Relaxed crystal structures

Zr5Si3C (P63/mcm), relaxed in r2SCAN:
{"group": "P6_3/mcm", "cell": {"a": 7.961, "c": 5.677}, "sites": [["Zr", "4d", "1/3", "2/3", 0], ["Zr", "6g", 0.232, 0, 0.25], ["C", "2b", 0, 0, 0], ["Si", "6g", 0.5962, 0, 0.25]]}

Zr5Si3B (P63/mcm), relaxed in r2SCAN:
{"group": "P6_3/mcm", "cell": {"a": 8.054, "c": 5.618}, "sites": [["Zr", "4d", "1/3", "2/3", 0], ["Zr", "6g", 0.2442, 0, 0.25], ["B", "2b", 0, 0, 0], ["Si", "6g", 0.6033, 0, 0.25]]}

Zr5Ge3C (P63/mcm), relaxed in r2SCAN:
{"group": "P6_3/mcm", "cell": {"a": 8.037, "c": 5.725}, "sites": [["Zr", "4d", "1/3", "2/3", 0], ["Zr", "6g", 0.2295, 0, 0.25], ["C", "2b", 0, 0, 0], ["Ge", "6g", 0.5973, 0, 0.25]]}

Zr5Si3C (P63/mcm), relaxed in PBE:
{"group": "P6_3/mcm", "cell": {"a": 7.968, "c": 5.674}, "sites": [["Zr", "4d", "1/3", "2/3", 0], ["Zr", "6g", 0.2321, 0, 0.25], ["C", "2b", 0, 0, 0], ["Si", "6g", 0.5961, 0, 0.25]]}

Zr3V2Si3C (P63/mcm), relaxed in r2SCAN:
{"group": "P6_3/mcm", "cell": {"a": 7.711, "c": 5.206}, "sites": [["V", "4d", "1/3", "2/3", 0], ["Zr", "6g", 0.2423, 0, 0.25], ["C", "2b", 0, 0, 0], ["Si", "6g", 0.589, 0, 0.25]]}

Zr3Nb2Si3C (P63/mcm), relaxed in r2SCAN:
{"group": "P6_3/mcm", "cell": {"a": 7.835, "c": 5.438}, "sites": [["Nb", "4d", "1/3", "2/3", 0], ["Zr", "6g", 0.238, 0, 0.25], ["C", "2b", 0, 0, 0], ["Si", "6g", 0.5923, 0, 0.25]]}

Zr3Nb2Si3C (P63/mcm), relaxed in PBE:
{"group": "P6_3/mcm", "cell": {"a": 7.847, "c": 5.442}, "sites": [["Nb", "4d", "1/3", "2/3", 0], ["Zr", "6g", 0.2379, 0, 0.25], ["C", "2b", 0, 0, 0], ["Si", "6g", 0.5925, 0, 0.25]]}

Zr5Sn3C (P63/mcm), relaxed in r2SCAN:
{"group": "P6_3/mcm", "cell": {"a": 8.482, "c": 5.848}, "sites": [["Zr", "4d", "1/3", "2/3", 0], ["Zr", "6g", 0.2191, 0, 0.25], ["C", "2b", 0, 0, 0], ["Sn", "6g", 0.5959, 0, 0.25]]}

Zr3Ti2Ge3C (P63/mcm), relaxed in r2SCAN:
{"group": "P6_3/mcm", "cell": {"a": 7.887, "c": 5.461}, "sites": [["Ti", "4d", "1/3", "2/3", 0], ["Zr", "6g", 0.2353, 0, 0.25], ["C", "2b", 0, 0, 0], ["Ge", "6g", 0.5921, 0, 0.25]]}

Sc2Zr3Si3C (P63/mcm), relaxed in r2SCAN:
{"group": "P6_3/mcm", "cell": {"a": 7.929, "c": 5.711}, "sites": [["Sc", "4d", "1/3", "2/3", 0], ["Zr", "6g", 0.2306, 0, 0.25], ["C", "2b", 0, 0, 0], ["Si", "6g", 0.5976, 0, 0.25]]}

Zr3Ta2Si3C (P63/mcm), relaxed in r2SCAN:
{"group": "P6_3/mcm", "cell": {"a": 7.813, "c": 5.426}, "sites": [["Ta", "4d", "1/3", "2/3", 0], ["Zr", "6g", 0.2387, 0, 0.25], ["C", "2b", 0, 0, 0], ["Si", "6g", 0.5921, 0, 0.25]]}
